Relaxed structures from a DFT study of interstitial H near the interface of SiO2 on Si(110)

They can include metastable forms and reference structures, such as a clean host or a free molecule. Learned potentials proposed many of the starting structures, and made any amorphous part.

A periodic cell (H7O73Si152, charge -1), relaxed in HSE06:
232
Lattice="10.8886 0 0 0 11.5491 0 -0.1241 0.8352 31.0585" pbc="T T T"
Si 1.524 4.086 0.534
Si 1.537 0.314 0.649
Si 7.961 6.082 0.64
Si 7.936 2.151 0.656
Si 2.866 6.033 0.697
Si 1.45 7.896 0.659
Si 2.742 9.86 0.728
Si 2.924 2.206 0.796
Si 8.051 9.919 0.81
Si 6.623 0.21 0.855
Si 6.687 4.128 0.866
Si 6.672 8.024 0.857
Si 0.03 4.108 2.435
Si 0.02 0.285 2.505
Si 9.512 2.188 2.454
Si 9.523 6.034 2.45
Si 0.002 7.951 2.541
Si 9.542 9.897 2.616
Si 4.07 6.033 2.715
Si 4.001 9.875 2.715
Si 5.348 0.244 2.786
Si 4.069 2.209 2.812
Si 5.414 4.12 2.799
Si 5.383 7.983 2.785
Si 1.298 0.271 4.513
Si 8.191 2.186 4.46
Si 1.288 4.118 4.474
Si 8.199 6.035 4.459
Si 1.299 7.955 4.527
Si 6.827 0.26 4.586
Si 2.638 2.199 4.625
Si 6.847 4.115 4.609
Si 2.654 6.034 4.567
Si 6.836 7.96 4.601
Si 2.638 9.886 4.591
Si 8.189 9.889 4.556
Si 9.505 2.185 6.422
Si 10.853 4.115 6.424
Si 9.503 6.04 6.426
Si 5.429 0.265 6.48
Si 10.86 0.264 6.457
Si 4.062 2.192 6.493
Si 5.437 4.113 6.491
Si 4.062 6.032 6.462
Si 5.431 7.958 6.49
Si 10.861 7.958 6.468
Si 4.061 9.886 6.473
Si 9.512 9.885 6.489
Si 1.343 4.112 8.348
Si 1.35 0.26 8.374
Si 6.777 0.261 8.401
Si 2.707 2.189 8.405
Si 8.139 2.186 8.35
Si 6.781 4.111 8.409
Si 2.71 6.034 8.385
Si 8.136 6.039 8.353
Si 1.351 7.958 8.383
Si 6.774 7.96 8.417
Si 2.712 9.884 8.404
Si 8.136 9.884 8.396
Si 4.06 2.185 10.324
Si 9.508 2.182 10.266
Si -0.024 4.114 10.269
Si 5.421 4.111 10.325
Si 4.064 6.036 10.311
Si 9.506 6.04 10.268
Si -0.011 7.959 10.308
Si 5.424 7.961 10.346
Si 4.062 9.882 10.337
Si 9.513 9.88 10.303
Si -0.019 11.806 10.293
Si 5.42 11.807 10.32
Si 2.681 2.182 12.225
Si 8.145 2.179 12.187
Si 1.334 4.117 12.195
Si 6.792 4.111 12.232
Si 2.702 6.038 12.223
Si 8.151 6.04 12.193
Si 1.339 7.961 12.248
Si 8.164 9.879 12.228
Si 1.334 11.798 12.225
Si 6.794 11.794 12.224
Si 6.79 7.968 12.269
Si 2.703 9.883 12.263
Si 4.075 2.165 14.112
Si 9.528 2.175 14.082
Si -0.021 4.108 14.114
Si 5.413 4.097 14.141
Si 9.506 6.045 14.107
Si 4.086 6.053 14.126
Si 5.422 11.803 14.134
Si -0.012 7.959 14.183
Si 5.422 7.978 14.201
Si 4.04 9.885 14.214
Si 9.503 9.871 14.162
Si -0.018 11.797 14.151
Si 1.469 4.088 15.938
Si 8.216 2.18 16.007
Si 6.795 4.075 16.036
Si 8.074 6.038 15.964
Si 2.72 6.05 16.022
Si 8.081 9.884 16.042
Si 6.792 11.835 16.037
Si 2.779 2.144 16.051
Si 1.33 11.829 16.086
Si 1.3 7.95 16.153
Si 6.702 7.97 16.187
Si 2.673 9.88 16.165
Si 0.178 4.173 17.834
Si 9.506 5.919 17.778
Si 9.643 2.309 17.904
Si 9.42 9.94 17.946
Si 4.135 2.161 17.989
Si 5.47 4.088 17.993
Si 4.037 5.956 17.962
Si 10.679 7.938 18.003
Si -0.043 11.799 18.019
Si 5.471 11.777 17.983
Si 5.277 7.921 18.163
Si 3.994 9.966 18.154
O 8.6 2.744 19.101
O 8.584 5.49 19.077
H 3.23 2.172 19.174
O 0.998 4.313 19.264
O 3.104 5.878 19.305
O 8.541 10.08 19.332
O 6.45 11.69 19.296
O 6.384 4.103 19.367
O 0.87 11.588 19.361
O 3.143 10.31 19.525
O 6.079 7.654 19.583
Si 7.969 4.12 19.689
Si 1.905 5.286 20.202
Si 7.437 10.828 20.244
Si 0.296 7.898 20.296
Si 1.773 10.659 20.347
O 1.091 9.243 20.687
O 1.048 6.533 20.754
H 9.865 7.927 20.943
Si 6.104 8.165 21.122
O 6.65 9.688 21.062
O 8.333 4.117 21.23
O 8.09 11.867 21.285
O 2.477 4.45 21.438
O 1.922 11.464 21.709
O 4.628 8.194 21.777
O 7.006 7.191 22.058
O 4.926 3.931 22.32
O 3.071 2.052 22.384
Si 3.335 3.632 22.515
O 6.591 1.981 22.737
Si 8.732 4.591 22.706
Si 7.7 0.815 22.78
O 9.182 6.148 22.779
Si 2.061 0.921 22.977
O 9.969 3.722 23.236
Si 6.071 3.38 23.337
Si 8.111 7.269 23.269
O 0.691 1.684 23.405
Si 4.436 8.345 23.393
O 8.415 8.856 23.422
O 9.009 1.313 23.538
O 7.351 4.352 23.533
O 7.037 11.148 23.568
O 3.255 9.313 23.767
Si 10.209 2.288 23.96
O 2.939 4.035 24.039
O 4.129 6.86 23.992
O 5.85 8.886 23.99
Si 7.237 9.689 24.189
O 2.647 11.722 24.258
O 0.772 9.795 24.713
O 5.347 3.239 24.787
O 7.831 6.832 24.823
Si 2.255 10.179 24.773
Si 3.914 3.787 25.317
Si 3.627 6.684 25.523
O 10.121 2.559 25.564
O 2.028 6.894 25.643
H 10.292 10.966 25.554
O 7.548 9.879 25.757
O 10.275 7.103 25.938
H 9.812 11.458 25.871
O 8.998 4.865 26.13
O 4.052 5.214 26.063
Si 8.797 6.468 26.073
H 6.584 12.198 26.25
O 3.283 2.684 26.298
O 2.942 10.038 26.29
O 4.388 7.809 26.382
Si 9.467 3.449 26.739
Si 0.815 7.08 26.678
Si 6.759 10.85 26.791
Si 4.068 9.241 27.075
O 5.36 10.177 27.14
O 8.105 7.027 27.427
O 8.164 2.781 27.453
O 1.393 1.332 27.613
Si 2.667 2.306 27.724
O 0.894 5.833 27.712
O 1.03 8.337 27.658
O 10.501 3.635 27.974
O 7.54 10.936 28.205
O 9.902 12.07 28.45
O 2.199 3.667 28.474
O 9.718 9.453 28.528
O 3.758 1.525 28.635
Si 0.82 4.509 28.583
O 3.813 8.812 28.639
Si 7.489 3.345 28.807
O 7.42 4.941 28.764
Si 7.42 6.539 28.79
Si 0.397 9.198 28.833
Si 0.586 12.135 28.784
O 5.964 2.846 28.91
O 5.904 7.092 28.902
Si 8.962 10.831 28.896
O 1.15 10.629 28.957
Si 4.744 7.953 29.634
Si 4.814 2.072 29.715
O 8.328 2.904 30.138
O 8.292 6.991 30.1
O 0.74 1.34 30.216
O 0.584 4.852 30.157
O 0.52 8.511 30.3
O 3.78 6.952 30.476
O 8.821 10.871 30.506
O 5.511 0.9 30.585
O 4.015 3.043 30.736
O 5.496 8.963 30.654
H 3.57 10.702 30.656
H 5.593 5.011 30.805

A periodic cell (H13O146Si304, charge +1), relaxed in HSE06:
463
Lattice="10.8886 11.5491 0 -10.8886 11.5491 0 -0.1241 0.8352 31.0585" pbc="T T T"
Si 1.52 4.102 0.538
Si 1.53 15.637 0.543
Si -2.928 6.091 0.65
Si -9.394 11.857 0.648
Si 1.51 11.86 0.638
Si 7.937 13.717 0.65
Si 2.875 6.05 0.679
Si 1.442 7.899 0.688
Si -8.165 9.865 0.74
Si 2.731 9.866 0.734
Si -2.959 13.73 0.652
Si -2.933 17.635 0.687
Si 2.871 17.585 0.7
Si 1.443 19.438 0.718
Si -2.825 9.936 0.809
Si 8.063 9.912 0.848
Si -4.257 11.776 0.838
Si 6.641 11.766 0.846
Si 2.915 13.741 0.79
Si -7.993 13.751 0.78
Si -4.206 8.041 0.865
Si 6.675 8.031 0.894
Si -4.221 15.69 0.879
Si 6.678 15.688 0.864
Si 0.031 4.126 2.441
Si 0.035 15.661 2.442
Si 0.012 0.305 2.52
Si -1.379 2.209 2.452
Si -1.37 6.046 2.459
Si 0.012 11.845 2.505
Si -1.381 13.75 2.45
Si -1.364 17.583 2.477
Si -0.003 7.96 2.561
Si -1.348 9.908 2.621
Si -0.01 19.503 2.577
Si -1.336 21.46 2.641
Si 4.06 6.038 2.709
Si -6.886 9.882 2.716
Si 3.992 9.885 2.719
Si 4.078 17.589 2.713
Si -5.501 7.993 2.786
Si 5.367 7.991 2.801
Si -5.54 11.803 2.768
Si 5.354 11.793 2.775
Si -6.842 13.752 2.798
Si 4.065 13.754 2.804
Si -5.501 15.671 2.802
Si 5.409 15.669 2.798
Si 1.286 4.129 4.48
Si -2.697 6.045 4.465
Si 1.296 7.967 4.541
Si -9.591 11.831 4.524
Si 1.293 11.832 4.515
Si -2.704 13.745 4.459
Si 8.187 13.748 4.461
Si 1.294 15.673 4.479
Si -2.704 17.588 4.474
Si 1.306 19.512 4.546
Si 2.648 6.046 4.567
Si -4.056 7.971 4.607
Si 6.83 7.968 4.61
Si -8.25 9.898 4.594
Si -2.705 9.9 4.558
Si 2.633 9.899 4.598
Si 8.18 9.899 4.567
Si -4.069 11.819 4.58
Si 6.823 11.821 4.585
Si -8.254 13.758 4.627
Si 2.641 13.752 4.625
Si -4.055 15.667 4.607
Si 6.841 15.674 4.611
Si 2.658 17.59 4.566
Si -1.387 2.196 6.425
Si -0.04 4.126 6.429
Si -1.39 6.051 6.432
Si -1.389 13.745 6.423
Si -0.037 15.672 6.427
Si -1.388 17.596 6.435
Si -0.035 0.274 6.463
Si 4.059 6.043 6.462
Si -5.462 7.97 6.495
Si -0.035 7.97 6.477
Si 5.424 7.97 6.499
Si -6.828 9.898 6.478
Si -1.381 9.898 6.492
Si 4.058 9.899 6.479
Si -5.463 11.826 6.48
Si -0.034 11.824 6.459
Si 5.426 11.825 6.483
Si -6.829 13.752 6.496
Si 4.061 13.752 6.497
Si -5.458 15.672 6.495
Si 5.434 15.672 6.495
Si 4.062 17.591 6.465
Si -0.033 19.515 6.478
Si -1.379 21.444 6.496
Si 1.339 4.124 8.352
Si 2.705 6.046 8.385
Si -2.756 6.051 8.358
Si -4.117 7.973 8.421
Si 1.348 7.972 8.389
Si 6.772 7.972 8.424
Si -8.181 9.897 8.406
Si -2.757 9.896 8.399
Si 2.707 9.897 8.408
Si 8.131 9.895 8.402
Si -9.542 11.822 8.379
Si -4.113 11.823 8.402
Si 1.346 11.823 8.377
Si 6.776 11.822 8.404
Si -8.187 13.749 8.406
Si -2.753 13.747 8.354
Si 2.702 13.749 8.407
Si 8.135 13.746 8.354
Si -4.11 15.672 8.411
Si 1.34 15.672 8.353
Si 6.779 15.672 8.412
Si -2.756 17.599 8.361
Si 2.706 17.594 8.386
Si 1.349 19.519 8.39
Si -1.382 2.196 10.27
Si -0.028 4.127 10.272
Si 4.061 6.049 10.311
Si -1.384 6.054 10.272
Si -5.469 7.974 10.348
Si -0.016 7.973 10.312
Si -6.829 9.896 10.339
Si -1.378 9.895 10.305
Si 4.059 9.896 10.341
Si -10.911 11.819 10.298
Si -5.472 11.821 10.322
Si -0.022 11.819 10.297
Si 5.416 11.82 10.324
Si -6.832 13.747 10.325
Si -1.383 13.745 10.272
Si 4.057 13.747 10.327
Si -5.472 15.672 10.326
Si -0.027 15.675 10.274
Si 5.417 15.672 10.327
Si -1.384 17.603 10.275
Si 4.061 17.598 10.312
Si -0.016 19.521 10.313
Si -1.378 21.443 10.307
Si 5.419 7.973 10.351
Si 1.331 4.131 12.198
Si -2.742 6.054 12.195
Si 2.697 6.052 12.223
Si 1.337 7.976 12.25
Si -2.729 9.895 12.229
Si 8.159 9.894 12.23
Si -9.557 11.812 12.23
Si -4.098 11.81 12.227
Si 1.331 11.813 12.23
Si 6.791 11.809 12.229
Si -8.211 13.745 12.227
Si -2.746 13.743 12.194
Si 2.678 13.745 12.228
Si 8.142 13.743 12.191
Si -4.099 15.674 12.232
Si 1.331 15.679 12.2
Si 6.791 15.675 12.232
Si -2.742 17.603 12.198
Si 2.697 17.6 12.224
Si 1.338 19.524 12.25
Si -4.1 7.983 12.269
Si 6.788 7.982 12.273
Si -8.19 9.898 12.265
Si 2.699 9.898 12.267
Si -1.364 2.19 14.086
Si -0.027 4.124 14.116
Si -1.387 6.06 14.11
Si 4.084 6.068 14.125
Si -5.468 11.82 14.139
Si 5.42 11.819 14.142
Si -6.818 13.73 14.114
Si -1.366 13.739 14.094
Si 4.073 13.731 14.115
Si -5.48 15.661 14.138
Si -0.026 15.671 14.12
Si 5.411 15.661 14.14
Si -1.386 17.608 14.112
Si 4.085 17.617 14.125
Si -5.471 7.993 14.199
Si -0.019 7.975 14.183
Si 5.418 7.993 14.205
Si -6.848 9.902 14.213
Si -1.388 9.889 14.163
Si 4.04 9.901 14.216
Si -0.022 11.814 14.156
Si -0.018 19.523 14.182
Si -1.388 21.436 14.163
Si -0.023 23.362 14.156
Si 1.464 4.105 15.94
Si 1.466 15.653 15.944
Si -2.817 6.053 15.97
Si 2.717 6.067 16.02
Si -2.813 9.903 16.042
Si 8.075 9.9 16.04
Si -4.106 11.85 16.049
Si 6.788 11.851 16.049
Si -2.68 13.747 16.023
Si 8.211 13.747 16.013
Si -4.099 15.641 16.034
Si 6.79 15.641 16.037
Si -2.815 17.601 15.973
Si 2.721 17.614 16.022
Si 1.3 7.966 16.148
Si -9.561 11.846 16.092
Si 1.331 11.848 16.091
Si -8.117 13.712 16.051
Si 2.777 13.712 16.055
Si 1.305 19.513 16.144
Si -4.186 7.986 16.181
Si 6.703 7.983 16.191
Si -8.219 9.897 16.162
Si 2.669 9.896 16.166
Si 0.174 4.194 17.835
Si -1.386 5.939 17.785
Si 0.179 15.743 17.842
Si -1.383 17.486 17.788
Si -1.25 2.331 17.907
Si -1.47 9.969 17.941
Si -1.25 13.883 17.92
Si -1.472 21.511 17.94
Si 4.036 5.972 17.955
Si -0.214 7.964 17.992
Si -5.437 11.79 17.992
Si -0.045 11.826 18.02
Si 5.461 11.788 17.993
Si -6.764 13.729 17.99
Si 4.131 13.726 17.994
Si -5.425 15.652 17.983
Si 5.467 15.651 17.991
Si 4.039 17.522 17.959
Si -0.21 19.512 17.986
Si -0.05 23.371 18.021
Si -5.61 7.937 18.149
Si 5.278 7.933 18.162
Si -6.909 9.972 18.154
Si 3.986 9.975 18.154
O -2.295 5.508 19.099
O -2.269 14.319 19.146
O 8.604 14.307 19.121
O -2.293 17.065 19.105
H -7.666 13.744 19.178
H 3.228 13.738 19.182
O 0.991 4.338 19.275
O 3.11 5.904 19.31
O -2.343 10.116 19.338
O 8.538 10.085 19.336
O -4.468 11.701 19.32
O 6.424 11.685 19.328
O 0.998 15.889 19.28
O 3.113 17.458 19.314
O -10.041 11.611 19.388
O 0.856 11.612 19.382
O -4.507 15.672 19.36
O 6.381 15.672 19.371
O -7.782 10.28 19.536
O 3.128 10.303 19.537
O -4.796 7.679 19.578
O 6.072 7.662 19.603
Si -2.924 4.136 19.686
Si -2.928 15.696 19.693
Si 1.901 5.319 20.192
Si 7.435 10.83 20.242
Si -3.452 10.855 20.241
Si 1.907 16.871 20.197
Si 0.289 7.921 20.275
Si -9.143 10.659 20.34
Si 1.759 10.669 20.34
Si 0.279 19.463 20.269
O 1.063 9.269 20.731
O 1.052 6.567 20.762
O 1.052 18.119 20.762
O 1.028 20.821 20.753
H -1.028 7.936 20.936
H -1.042 19.461 20.926
Si -4.761 8.188 21.103
Si 6.102 8.178 21.126
O -4.205 9.703 21.088
O 6.68 9.686 21.102
O -2.583 4.131 21.241
O -2.809 11.902 21.292
O 8.097 11.863 21.296
O -2.626 15.716 21.256
O 2.476 4.492 21.445
O 2.479 16.057 21.458
O -8.979 11.448 21.737
O 1.923 11.467 21.726
O -6.238 8.226 21.779
O 4.622 8.234 21.794
O -3.892 7.211 22.079
O -3.931 18.755 22.127
O 4.936 15.509 22.337
O -7.823 13.636 22.372
O 3.07 13.645 22.366
O -5.961 15.504 22.352
Si -7.556 15.224 22.51
Si 3.342 15.229 22.512
Si -2.165 4.597 22.704
Si -2.191 16.155 22.721
O -1.699 6.152 22.797
Si -3.192 12.379 22.786
Si 7.699 12.374 22.773
O -4.286 13.557 22.799
O 6.618 13.56 22.75
O -1.73 17.712 22.847
Si -8.83 12.514 22.939
Si 2.054 12.528 22.933
O -0.94 3.703 23.237
O -0.955 15.268 23.23
Si -2.78 7.265 23.272
Si 6.08 14.953 23.349
Si -2.816 18.818 23.315
O 0.685 1.664 23.438
Si -6.412 8.335 23.382
Si 4.43 8.345 23.395
O -2.453 8.854 23.448
O 0.689 13.25 23.425
Si -4.827 14.955 23.38
O -2.486 20.411 23.466
O -3.533 4.376 23.562
O -3.865 11.154 23.558
O 7.001 11.171 23.569
O -1.867 12.822 23.57
O 9.023 12.803 23.567
O -3.552 15.932 23.593
O -7.648 9.283 23.754
O 3.194 9.288 23.767
Si -0.697 2.283 23.966
O 2.916 4.049 24.04
O 4.102 6.876 24.006
O -5.043 8.913 24.035
O 5.805 8.927 24.047
Si -0.698 13.848 23.961
O 2.947 15.597 24.05
O 4.15 18.412 23.989
H 0.39 21.17 23.961
Si -3.639 9.707 24.189
Si 7.208 9.719 24.186
O -8.24 11.745 24.239
O 2.651 11.776 24.242
H 0.36 9.191 24.575
O 0.766 10.056 24.614
Si 2.359 10.266 24.749
O -3.055 6.84 24.833
Si -8.481 10.23 24.764
O -5.571 14.816 24.823
O 5.352 14.786 24.796
O 0.834 21.393 24.779
O -3.068 18.422 24.901
Si -7.018 15.346 25.329
Si 3.917 15.327 25.326
Si 3.587 6.697 25.532
Si 3.653 18.223 25.518
O -0.789 2.53 25.574
O 1.987 6.957 25.639
O -0.788 14.119 25.566
O 2.046 18.457 25.619
O -3.271 9.931 25.744
O 7.585 9.938 25.749
O -0.611 7.154 25.937
O -0.58 18.681 25.92
O -1.829 4.883 26.141
O 3.982 5.229 26.083
Si -2.09 6.478 26.082
O 4.058 16.761 26.074
Si -2.06 18.039 26.106
O -1.862 16.451 26.2
O -7.988 10.022 26.296
O 2.842 10.02 26.284
H -4.224 12.252 26.263
H 6.703 12.285 26.344
O -7.666 14.234 26.292
O 3.28 14.223 26.299
O -6.505 7.827 26.367
O 4.344 7.839 26.379
Si -1.432 3.442 26.746
Si 0.797 7.03 26.728
Si 0.845 18.54 26.672
Si -4.095 10.888 26.772
Si 6.743 10.888 26.765
Si -1.43 14.99 26.762
O 5.282 10.288 26.933
O -5.543 10.244 26.988
Si -6.786 9.257 27.064
Si 4.048 9.277 27.058
O -2.775 7.037 27.431
O -2.756 14.346 27.442
O 8.135 14.344 27.436
O -2.618 18.708 27.521
O -9.511 12.833 27.615
O 1.401 12.838 27.594
O 0.879 5.744 27.673
O 1.016 8.285 27.705
Si -8.238 13.829 27.731
Si 2.674 13.816 27.726
O 0.903 17.291 27.664
O 1.017 19.809 27.666
O -0.406 3.572 27.996
O -0.396 15.134 27.998
H -1.731 20.144 28.075
O 7.47 10.765 28.222
O -3.375 10.894 28.215
O 9.861 11.953 28.349
O -0.992 12.024 28.372
O 2.168 3.614 28.508
O -1.188 9.427 28.519
O 2.198 15.164 28.491
O -1.208 20.897 28.467
Si 0.792 4.456 28.612
O -7.037 8.876 28.622
O 3.877 8.916 28.629
O 3.772 13.031 28.621
O -7.125 13.053 28.612
Si 0.821 15.997 28.605
O -3.49 16.542 28.642
O -3.495 4.956 28.735
Si -3.477 6.555 28.796
Si -10.35 12.111 28.773
Si 0.572 12.107 28.768
Si -3.439 14.938 28.786
Si 7.457 14.913 28.797
Si -3.465 18.121 28.813
O -4.962 18.722 28.842
O -4.991 7.127 28.88
Si 0.37 9.172 28.871
O 1.135 10.598 28.934
Si -1.938 10.811 28.893
Si 8.879 10.825 28.917
O 5.937 14.402 28.877
O -4.966 14.452 28.886
Si 0.471 20.66 28.872
O 1.069 22.131 28.904
Si -6.136 7.983 29.642
Si 4.768 8.008 29.634
Si -6.082 13.631 29.703
Si 4.816 13.605 29.708
O -2.604 6.994 30.099
O -2.593 14.538 30.114
O 8.305 14.456 30.113
O 0.592 16.415 30.149
O -2.603 18.552 30.123
O 0.56 4.858 30.159
O -10.255 12.817 30.212
O 0.705 12.864 30.193
O 0.486 8.507 30.333
O 0.478 20.038 30.332
O 3.779 7.009 30.434
O 3.742 18.549 30.439
O 8.848 10.774 30.497
O -2.052 10.89 30.494
O -5.353 12.467 30.548
O 5.542 8.99 30.649
H -7.369 10.699 30.637
O 5.557 12.442 30.551
O -5.386 8.986 30.656
H 3.555 10.707 30.656
O -6.903 14.584 30.713
O 4.005 14.562 30.722
H -5.276 16.588 30.781
H 5.59 16.57 30.795
